Relaxed surfaces of Hg2CdSe3 (Cc)

Miller indices refer to the conventional cell with roughly a = 7.6 Å, b = 13.2 Å, c = 7.6 Å, beta = 109.5°. A slab's termination, or an adsorbate's site, needn't be the most stable one. Unless it was free, the lattice is the bulk crystal's, which may come from another functional.

A (010) slab with N added as an adsorbate (4 Cd, 8 Hg, 1 N and 12 Se atoms), relaxed in RPBE with the first 16 atoms held:
25
Lattice="7.7521 0 0 2.5904 7.3126 0 0 0 25.5901" pbc="T T F"
Se 7.782 2.756 5.775
Se 5.245 6.436 5.813
Hg 0.324 0.2 6.469
Hg 5.469 3.88 6.489
Hg 8.951 3.587 8.059
Cd 6.42 7.274 8.105
Se 3.831 2.697 8.245
Se 8.996 6.357 8.219
Hg 0.002 0 10.426
Se 7.743 2.745 10.436
Cd 5.169 3.651 10.428
Se 5.179 6.376 10.41
Se 3.891 2.739 12.655
Hg 1.298 3.647 12.682
Se 9.062 6.396 12.681
Hg 6.47 7.303 12.654
Se 5.024 6.174 14.766
Se 7.74 2.745 14.924
Cd 7.736 0.039 14.974
Hg 4.861 3.168 15.189
Hg 6.869 6.872 16.371
Cd 9.081 3.864 16.901
Se 9.202 6.481 17.334
Se 4.24 2.374 17.713
N 2.63 2.747 18.224

A (010) slab with N added as an adsorbate (4 Cd, 8 Hg, 1 N and 12 Se atoms), relaxed in RPBE with the first 16 atoms held:
25
Lattice="7.7521 0 0 2.5904 7.3126 0 0 0 25.5901" pbc="T T F"
Se 3.886 2.758 5.77
Se 9.128 6.401 5.815
Hg 4.221 0.201 6.453
Cd 1.57 3.848 6.489
Hg 5.056 3.608 8.042
Cd 10.299 7.266 8.092
Se 7.686 2.686 8.214
Se 5.127 6.366 8.216
Se 3.891 2.739 10.435
Hg 1.298 3.647 10.409
Se 9.062 6.396 10.409
Hg 6.47 7.303 10.436
Hg 0.002 0 12.664
Se 7.743 2.745 12.654
Cd 5.169 3.651 12.662
Se 5.179 6.376 12.68
Se 3.689 2.609 14.718
Se 9.009 6.36 14.895
Hg 8.573 3.442 15.114
Cd 6.39 7.179 15.064
Hg 4.621 4.315 16.313
Hg 7.405 0.275 16.877
Se 5.275 6.447 17.375
Se 8.087 3.338 17.739
N 7.882 1.696 18.35

A (010) slab with N added as an adsorbate (4 Cd, 8 Hg, 1 N and 12 Se atoms), relaxed in RPBE with the first 16 atoms held:
25
Lattice="7.7521 0 0 2.5904 7.3126 0 0 0 25.5901" pbc="T T F"
Se 7.782 2.756 5.775
Se 5.245 6.436 5.813
Hg 0.324 0.2 6.469
Hg 5.469 3.88 6.489
Hg 8.951 3.587 8.059
Cd 6.42 7.274 8.105
Se 3.831 2.697 8.245
Se 8.996 6.357 8.219
Hg 0.002 0 10.426
Se 7.743 2.745 10.436
Cd 5.169 3.651 10.428
Se 5.179 6.376 10.41
Se 3.891 2.739 12.655
Hg 1.298 3.647 12.682
Se 9.062 6.396 12.681
Hg 6.47 7.303 12.654
Se 7.711 2.604 14.887
Se 5.134 6.456 14.923
Hg 5.132 3.691 14.976
Cd 10.225 7.191 15.022
Cd 1.811 3.652 16.413
N 9.376 5.857 16.6
Hg 3.875 0.388 16.937
Se 4.089 2.954 17.394
Se 8.306 6.097 18.012

A (010) slab (4 Cd, 8 Hg and 12 Se atoms), relaxed in RPBE with the first 16 atoms held:
24
Lattice="7.7521 0 0 2.5904 7.3126 0 0 0 25.5901" pbc="T T F"
Se 7.782 2.756 5.775
Se 5.245 6.436 5.813
Hg 0.324 0.2 6.469
Hg 5.469 3.88 6.489
Hg 8.951 3.587 8.059
Cd 6.42 7.274 8.105
Se 3.831 2.697 8.245
Se 8.996 6.357 8.219
Hg 0.002 0 10.426
Se 7.743 2.745 10.436
Cd 5.169 3.651 10.428
Se 5.179 6.376 10.41
Se 3.891 2.739 12.655
Hg 1.298 3.647 12.682
Se 9.062 6.396 12.681
Hg 6.47 7.303 12.654
Se 7.699 2.683 14.879
Se 5.135 6.358 14.873
Hg 5.071 3.591 15.036
Cd 10.311 7.261 14.991
Hg 4.214 0.21 16.636
Cd 1.575 3.854 16.613
Se 3.9 2.766 17.318
Se 9.131 6.409 17.27

A (13-3) slab (10 Cd, 20 Hg and 30 Se atoms), relaxed in r2SCAN+rVV10 with the first 12 atoms held:
60
Lattice="12.9983 0 0 4.327 12.261 0 0 0 23.0827" pbc="T T F"
Se 2.707 0.786 11.543
Cd 7.763 1.282 11.547
Se 9.92 2.81 11.54
Cd 1.984 3.326 11.546
Se 4.146 4.847 11.544
Hg 9.203 5.371 11.539
Hg 3.436 7.411 11.54
Se 5.616 8.936 11.544
Hg 10.654 9.457 11.538
Se 12.819 11.003 11.527
Hg 4.874 11.493 11.545
Se 11.383 6.899 11.556
Se 2.755 0.769 6.985
Se 9.977 2.816 6.987
Se 4.187 4.837 6.982
Se 11.402 6.873 6.993
Se 5.691 8.909 7.034
Se 12.917 10.944 7.032
Cd 2.32 3.207 7.742
Hg 8.146 1.126 7.757
Cd 9.533 5.248 7.757
Hg 3.804 7.294 7.759
Hg 11.026 9.336 7.761
Hg 5.245 11.354 7.757
Hg 4.043 0.323 9.223
Hg 11.258 2.352 9.225
Hg 5.458 4.363 9.222
Hg 12.687 6.419 9.226
Cd 6.979 8.458 9.287
Cd 14.205 10.495 9.288
Se 6.267 1.814 9.427
Se 13.478 3.856 9.432
Se 7.668 5.901 9.413
Se 14.9 7.94 9.415
Se 9.127 10.007 9.413
Se 16.354 12.043 9.414
Se 13.46 3.852 13.649
Se 6.25 1.81 13.656
Se 7.682 5.898 13.673
Se 14.909 7.965 13.667
Se 9.136 9.998 13.67
Se 16.345 12.035 13.668
Cd 12.77 6.407 13.803
Cd 6.984 8.452 13.806
Hg 4.027 0.302 13.858
Hg 11.24 2.338 13.857
Hg 5.474 4.376 13.858
Hg 14.123 10.53 13.855
Cd 8.094 1.166 15.343
Hg 2.331 3.202 15.338
Hg 9.587 5.25 15.326
Hg 3.816 7.312 15.324
Hg 11.02 9.302 15.33
Cd 5.216 11.372 15.321
Se 5.696 8.938 16.044
Se 2.744 0.752 16.099
Se 9.966 2.791 16.1
Se 4.189 4.852 16.095
Se 11.477 6.861 16.053
Se 12.852 10.987 16.099

A (010) slab (4 Cd, 8 Hg and 12 Se atoms), relaxed in r2SCAN+rVV10 with the first 8 atoms held:
24
Lattice="7.5067 0 0 2.5114 7.0817 0 0 0 25.2326" pbc="T T F"
Se 7.519 2.655 11.516
Hg 5.007 3.536 11.535
Se 5.022 6.196 11.541
Hg 2.509 7.076 11.522
Cd 3.754 0 13.696
Se 3.766 2.639 13.713
Hg 1.259 3.53 13.697
Se 8.755 6.194 13.691
Se 7.599 2.672 7.032
Se 5.038 6.209 6.976
Hg 5.357 3.742 7.749
Cd 0.297 0.2 7.761
Hg 6.125 7.006 9.217
Cd 8.706 3.498 9.27
Se 3.695 2.605 9.413
Se 8.682 6.145 9.406
Se 7.439 2.588 15.81
Se 4.952 6.154 15.797
Cd 4.952 3.506 15.953
Hg 9.9 6.982 16.004
Hg 4.067 0.239 17.466
Hg 1.579 3.736 17.462
Se 3.838 2.71 18.203
Se 8.799 6.203 18.248

A (101) slab (10 Cd, 20 Hg and 30 Se atoms), relaxed in r2SCAN+rVV10 with the first 12 atoms held:
60
Lattice="12.2684 0 0 0 13.0025 0 0 0 23.0694" pbc="T T F"
Cd 3.073 1.083 11.528
Hg 9.211 1.082 11.538
Se 4.6 3.238 11.533
Se 10.734 3.263 11.533
Hg 3.077 5.419 11.538
Cd 9.208 5.418 11.528
Se 4.617 7.589 11.523
Se 10.744 7.568 11.546
Hg 9.213 9.746 11.531
Hg 3.078 9.758 11.531
Se 4.61 11.936 11.546
Se 10.751 11.915 11.523
Se 10.78 3.234 6.977
Se 4.645 3.267 6.977
Se 4.709 7.551 7.037
Se 10.788 7.599 6.983
Se 4.654 11.905 6.983
Se 10.843 11.953 7.037
Hg 3.459 1.081 7.728
Hg 9.593 5.42 7.728
Cd 9.569 1.077 7.767
Cd 3.435 5.424 7.767
Hg 3.48 9.712 7.751
Hg 9.614 9.792 7.751
Hg 12.142 3.243 9.216
Hg 6.007 3.258 9.216
Hg 12.146 7.583 9.231
Hg 6.011 11.921 9.231
Cd 6.089 7.581 9.273
Cd 12.224 11.923 9.273
Se 1.476 1.089 9.42
Se 7.582 1.09 9.413
Se 1.448 5.411 9.413
Se 7.61 5.412 9.42
Se 1.462 9.746 9.402
Se 7.596 9.758 9.402
Se 1.476 1.088 13.641
Se 7.61 5.413 13.641
Se 7.586 1.09 13.663
Se 1.452 5.411 13.663
Se 7.591 9.744 13.658
Se 1.457 9.76 13.658
Hg 12.144 3.23 13.849
Hg 6.01 3.272 13.849
Cd 12.212 7.589 13.786
Cd 6.078 11.915 13.786
Hg 6.02 7.567 13.853
Hg 12.155 11.937 13.853
Hg 3.476 1.068 15.313
Cd 9.56 1.087 15.322
Cd 3.425 5.414 15.322
Hg 9.61 5.434 15.313
Hg 9.604 9.744 15.311
Hg 3.47 9.76 15.311
Se 10.842 7.59 16.038
Se 4.708 11.914 16.038
Se 10.782 3.239 16.087
Se 4.648 3.262 16.087
Se 4.648 7.569 16.081
Se 10.782 11.935 16.081

A (110) slab (4 Cd, 8 Hg and 12 Se atoms), relaxed in r2SCAN+rVV10 with the first 8 atoms held:
24
Lattice="7.5069 0 0 1.2557 7.4082 0 0 0 26.0211" pbc="T T F"
Hg 2.19 5.983 11.325
Se 4.699 6.829 11.576
Hg 3.443 1.964 12.37
Se 5.955 2.805 12.617
Hg 5.945 5.35 13.405
Se 8.457 6.183 13.672
Hg 7.203 1.323 14.438
Se 2.203 2.176 14.715
Se 3.528 0.644 7.21
Se 6.157 4.053 8.143
Hg 1.334 0.352 8.245
Hg 3.93 2.894 8.597
Cd 5.716 6.412 9.166
Se 6.893 0.158 9.716
Cd 7.092 2.848 10.285
Se 2.184 3.443 10.443
Cd 2.188 4.675 15.558
Se 4.626 5.753 15.676
Cd 3.487 0.891 16.745
Se 6.033 1.505 16.782
Hg 6.256 4.103 16.864
Se 1.042 4.697 17.922
Hg 1.82 7.062 18.21
Se 2.161 1.383 18.866

A (010) slab (4 Cd, 8 Hg and 12 Se atoms), relaxed in r2SCAN+rVV10:
24
Lattice="7.5067 0 0 2.5114 7.0817 0 0 0 25.2496" pbc="T T F"
Se 7.432 2.623 7.001
Se 4.945 6.122 6.963
Hg 0.249 0.173 7.847
Cd 5.26 3.723 7.933
Hg 3.727 0.037 8.976
Hg 1.257 3.484 9.058
Se 8.658 6.12 9.542
Se 3.68 2.589 9.631
Se 4.919 6.12 11.319
Se 7.462 2.6 11.418
Cd 9.972 7.052 11.727
Hg 5.051 3.546 11.966
Hg 3.796 0.005 13.284
Cd 8.717 3.511 13.522
Se 8.718 6.141 13.832
Se 3.664 2.579 13.931
Se 4.935 6.13 15.619
Se 7.403 2.58 15.708
Hg 2.512 7.024 16.191
Hg 4.983 3.578 16.273
Cd 4.004 0.182 17.317
Hg 1.505 3.714 17.402
Se 8.688 6.163 18.249
Se 3.689 2.581 18.287

A (010) slab (6 Cd, 12 Hg and 18 Se atoms), relaxed in r2SCAN+rVV10:
36
Lattice="7.5067 0 0 2.5114 7.0817 0 0 0 31.7509" pbc="T T F"
Se 7.499 2.663 6.986
Se 5.014 6.17 6.962
Hg 0.292 0.201 7.783
Cd 5.284 3.735 7.826
Hg 8.709 3.479 9.15
Hg 6.212 7.058 9.103
Se 3.696 2.604 9.513
Se 8.698 6.142 9.473
Se 4.975 6.181 11.429
Se 7.516 2.626 11.488
Cd 9.991 7.066 11.622
Hg 5.039 3.541 11.724
Hg 6.188 7.023 13.615
Cd 8.711 3.506 13.675
Se 8.71 6.146 13.714
Se 3.691 2.608 13.771
Hg 10.01 7.063 15.844
Se 7.503 2.637 15.875
Hg 5.001 3.522 15.907
Se 5.005 6.178 15.875
Se 3.701 2.605 18.037
Se 8.7 6.149 17.98
Hg 8.685 3.482 18.136
Cd 6.213 7.046 18.075
Hg 0.03 0 20.027
Cd 4.982 3.525 20.129
Se 7.473 2.64 20.321
Se 5.018 6.167 20.263
Se 8.705 6.145 22.237
Se 3.689 2.601 22.278
Hg 8.71 3.517 22.648
Hg 6.211 7.02 22.601
Cd 0.274 0.194 23.925
Hg 5.301 3.742 23.968
Se 7.511 2.629 24.789
Se 5.002 6.204 24.765

A (22-1) slab (8 Cd, 16 Hg and 24 Se atoms), relaxed in r2SCAN+rVV10 with the first 18 atoms held:
48
Lattice="7.5069 0 0 -1.2419 14.3259 0 0 0 26.8259" pbc="T T F"
Cd 2.195 8.058 11.072
Se 2.203 5.452 11.487
Hg -0.304 4.563 11.608
Se 7.201 1.935 12.023
Hg 4.689 1.068 12.143
Se 3.458 12.759 12.537
Hg 0.945 11.895 12.681
Se 0.945 9.259 13.069
Hg 5.944 8.388 13.209
Se 5.931 5.758 13.617
Cd 3.443 4.883 13.75
Se 3.422 2.274 14.148
Cd 0.939 1.383 14.286
Se -0.295 13.103 14.701
Hg 4.706 12.214 14.822
Se 4.704 9.586 15.237
Hg 2.191 8.72 15.357
Se 2.202 6.085 15.751
Se 1.934 5.088 6.928
Se 7.148 1.19 7.579
Cd 0.003 3.737 7.812
Se 3.493 12.112 8.182
Cd 4.92 0.327 8.587
Se 1.193 8.582 8.667
Hg 3.142 4.652 9.05
Hg 1.268 11.13 9.112
Se 5.804 5.079 9.395
Hg 6.514 7.571 9.438
Hg 0.98 0.909 9.787
Se 3.406 1.898 9.965
Cd 4.684 11.551 10.438
Se -0.379 12.586 10.501
Se 4.718 8.941 10.93
Hg -0.443 5.456 15.982
Se 7.158 2.679 16.224
Hg 4.612 1.857 16.489
Se 3.415 13.453 16.82
Cd 0.867 12.703 17.007
Se 0.663 9.997 17.201
Hg 3.789 5.169 17.607
Cd 5.692 8.821 17.588
Hg 1.267 1.821 18.013
Se 6.046 6.337 18.22
Hg 5.19 12.747 18.555
Se 3.554 2.838 18.711
Hg 2.633 10.07 18.662
Se -0.09 13.784 19.209
Se 4.834 10.304 19.683

A (021) slab (12 Cd, 24 Hg and 36 Se atoms), relaxed in r2SCAN+rVV10 with the first 28 atoms held:
72
Lattice="9.6933 0 0 1.9236 14.8896 0 0 0 28.7475" pbc="T T F"
Se 4.576 0.662 11.979
Se 5.538 8.107 11.979
Hg 1.681 4.83 12.189
Hg 2.643 12.275 12.189
Se 0.72 2.427 12.803
Se 1.681 9.872 12.803
Hg 7.495 6.603 12.977
Hg 8.456 14.048 12.977
Se 6.542 4.193 13.586
Se 7.504 11.638 13.586
Cd 2.661 0.922 13.776
Cd 3.622 8.367 13.776
Se 2.658 5.981 14.38
Se 3.62 13.425 14.38
Cd 8.475 2.689 14.575
Cd 9.437 10.134 14.575
Se 7.505 0.304 15.171
Se 8.466 7.749 15.171
Hg 4.596 4.459 15.381
Hg 5.558 11.904 15.381
Se 3.618 2.052 15.962
Se 4.58 9.497 15.962
Hg 10.4 6.222 16.177
Hg 11.362 13.667 16.177
Se 9.417 3.822 16.768
Se 10.379 11.266 16.768
Hg 5.561 0.544 16.978
Hg 6.523 7.989 16.978
Se 1.907 12.864 7.113
Se 6.283 6.871 7.735
Se 7.271 14.081 7.769
Hg 2.392 10.62 7.93
Se 2.303 8.176 8.457
Se 1.639 0.818 8.586
Hg 6.515 1.18 8.552
Hg 7.472 8.844 8.617
Cd 9.492 12.801 8.571
Hg 2.719 2.891 9.318
Cd 7.729 5.461 9.323
Se 7.811 2.897 9.745
Cd 4.443 7.365 9.704
Cd 5.506 14.211 9.816
Se 8.592 10.594 9.883
Se 4.366 11.862 10.142
Se 3.825 4.773 10.477
Hg 10.586 8.777 10.595
Hg 0.145 0.884 10.763
Se 9.411 6.35 11.085
Se 10.277 13.675 11.069
Hg 5.696 2.967 11.496
Hg 6.158 10.763 11.578
Se 5.753 5.523 17.475
Se 6.549 12.967 17.579
Hg 2.787 10.149 17.857
Hg 1.703 2.632 18.085
Se 2.896 14.839 18.189
Se 1.922 7.37 18.292
Cd 8.546 11.554 18.747
Cd 7.563 3.991 18.817
Cd 3.569 5.365 18.866
Se 6.905 1.462 19.051
Se 7.798 8.983 19.106
Cd 4.713 13.318 19.533
Hg 10.758 14.025 19.705
Hg 9.828 6.395 19.768
Hg 5.653 9.926 19.826
Se 2.89 3.347 20.194
Se 3.457 10.96 20.212
Hg 4.893 0.945 20.465
Se 8.13 5.197 20.996
Se 9.232 12.619 20.973
Se 5.167 14.542 21.725

A (10-1) slab (8 Cd, 16 Hg and 24 Se atoms), relaxed in r2SCAN+rVV10 with the first 18 atoms held:
48
Lattice="8.6663 0 0 0 13.0025 0 0 0 26.6534" pbc="T T F"
Se 2.17 3.238 11.803
Se 6.503 3.263 11.803
Se 2.161 7.589 11.785
Se 6.517 7.568 11.793
Se 2.184 11.936 11.793
Se 6.494 11.915 11.785
Cd 2.164 1.083 13.329
Hg 6.507 1.082 13.326
Hg 2.174 5.419 13.326
Cd 6.497 5.418 13.329
Hg 6.5 9.746 13.324
Hg 2.167 9.758 13.324
Se 0.014 1.066 14.86
Se 4.324 1.088 14.852
Se 4.347 5.435 14.86
Se 8.657 5.413 14.852
Se 4.334 9.739 14.87
Se 0.001 9.765 14.87
Hg 6.488 5.458 8.514
Hg 2.172 9.756 8.5
Se 4.089 1.047 8.641
Cd 6.54 1.037 8.573
Se 0.326 1.09 8.634
Se 4.044 5.421 8.639
Se 0.266 5.453 8.644
Se 8.392 9.743 8.646
Se 4.618 9.772 8.643
Hg 4.289 3.226 10.215
Hg 0.049 3.258 10.221
Cd 0.001 7.599 10.248
Hg 4.343 7.592 10.241
Hg 0.008 11.936 10.227
Cd 4.331 11.915 10.244
Hg 4.892 3.211 16.365
Hg 8.16 3.193 16.371
Cd 4.347 7.572 16.422
Hg 8.607 7.565 16.407
Hg 4.379 11.911 16.418
Cd 8.638 11.911 16.426
Se 2.198 3.277 17.34
Se 2.166 7.977 17.997
Se 2.148 11.552 18.038
Se 6.514 12.24 18.035
Se 6.475 7.325 18.052
Hg 2.154 0.975 18.183
Hg 6.494 9.781 18.169
Se 6.525 3.451 18.264
Cd 2.091 5.555 18.275

A (22-1) slab (8 Cd, 16 Hg and 24 Se atoms), relaxed in r2SCAN+rVV10 with the first 18 atoms held:
48
Lattice="7.5069 0 0 -1.2419 14.3259 0 0 0 26.8468" pbc="T T F"
Cd 3.443 4.883 11.085
Se 3.422 2.274 11.483
Cd 0.939 1.383 11.621
Se -0.295 13.103 12.036
Hg 4.706 12.214 12.157
Se 4.704 9.586 12.572
Hg 2.191 8.72 12.692
Se 2.202 6.085 13.086
Hg -0.31 5.22 13.229
Se 7.197 2.584 13.617
Hg 4.688 1.713 13.757
Se 3.433 13.41 14.166
Cd 0.945 12.534 14.299
Se 0.925 9.925 14.697
Cd 5.948 9.034 14.835
Se 5.957 6.428 15.249
Hg 3.45 5.539 15.37
Se 3.448 2.911 15.785
Se 2.981 2.079 7.159
Hg 0.537 14.309 7.547
Se -0.198 11.943 7.652
Se 4.631 8.943 8.219
Se 2.528 5.557 8.672
Cd 4.963 11.461 8.704
Hg 4.598 1.713 9.052
Hg 0.653 3.986 9.117
Cd 2.379 8.097 9.173
Se 7.176 1.69 9.298
Hg 1.104 11.91 10.006
Se 3.443 13.09 9.965
Hg 5.707 8.059 10.438
Se 0.684 9.33 10.624
Se 6.042 5.534 10.874
Hg 0.805 2.282 15.986
Se -0.342 13.826 16.236
Hg 4.626 12.972 16.514
Se 4.68 10.258 16.825
Hg 2.039 9.665 17.04
Se 1.91 6.852 17.178
Cd 5.059 1.996 17.604
Cd 6.976 5.665 17.599
Hg 1.286 13.034 18.039
Se -0.219 3.167 18.219
Hg 3.873 6.92 18.643
Hg 6.435 9.586 18.602
Se 3.587 14.001 18.72
Se 1.138 10.669 19.281
Se 6.069 7.137 19.687

A (110) slab (4 Cd, 8 Hg and 12 Se atoms), relaxed in r2SCAN+rVV10 with the first 8 atoms held:
24
Lattice="7.5069 0 0 1.2557 7.4082 0 0 0 26.043" pbc="T T F"
Hg 3.443 1.964 11.337
Se 5.955 2.805 11.583
Hg 5.945 5.35 12.371
Se 8.457 6.183 12.638
Hg 7.203 1.323 13.405
Se 2.203 2.176 13.681
Cd 2.195 4.704 14.438
Se 4.678 5.567 14.7
Se 5.994 4.055 7.227
Se 7.385 0.065 8.094
Hg 3.81 3.78 8.304
Cd 6.431 6.264 8.586
Cd 6.987 2.421 9.162
Se 1.873 3.563 9.779
Hg 2.009 6.424 10.303
Se 4.709 6.842 10.433
Cd 3.527 0.659 15.493
Se 5.885 1.864 15.657
Hg 7.505 0.224 16.778
Se 1.077 4.99 16.779
Hg 6.07 4.599 17.027
Se 2.323 0.63 17.857
Hg 3.065 2.972 18.195
Se 4.495 4.797 18.964

A (111) slab (6 Cd, 12 Hg and 18 Se atoms), relaxed in r2SCAN+rVV10 with the first 14 atoms held:
36
Lattice="7.5069 0 0 -2.4981 11.1993 0 0 0 26.6838" pbc="T T F"
Se 3.459 3.508 11.301
Se -1.553 9.12 11.272
Cd 4.698 1.27 11.963
Hg -0.307 6.875 11.972
Se -0.321 1.83 12.649
Se 2.206 7.42 12.657
Cd 3.45 5.191 13.334
Hg -1.553 10.795 13.344
Se 3.458 0.159 14.016
Se 5.934 5.763 14.031
Hg -0.308 3.52 14.704
Hg 2.208 9.114 14.708
Se 2.201 4.083 15.383
Se 4.714 9.671 15.412
Se -0.628 8.389 7.02
Se 1.046 1.337 8.282
Cd 0.84 6.847 8.314
Se 3.445 6.975 8.281
Cd -0.51 10.061 8.883
Hg 6.398 0.392 8.951
Hg 4.678 5.196 9.607
Se -0.255 5.077 9.975
Se 1.946 10.614 10.077
Hg 1.031 2.71 10.538
Hg 3.532 8.316 10.524
Hg 3.238 1.649 16.133
Cd -1.532 7.444 16.093
Se 6.035 1.993 16.619
Hg 2.434 6.257 16.911
Se 0.847 8.245 16.855
Hg 5.418 4.163 17.615
Cd 4.966 10.967 17.765
Se 4.683 6.42 18.253
Se 2.172 1.069 18.416
Hg 1.591 10.712 18.85
Se 3.674 9.654 19.541
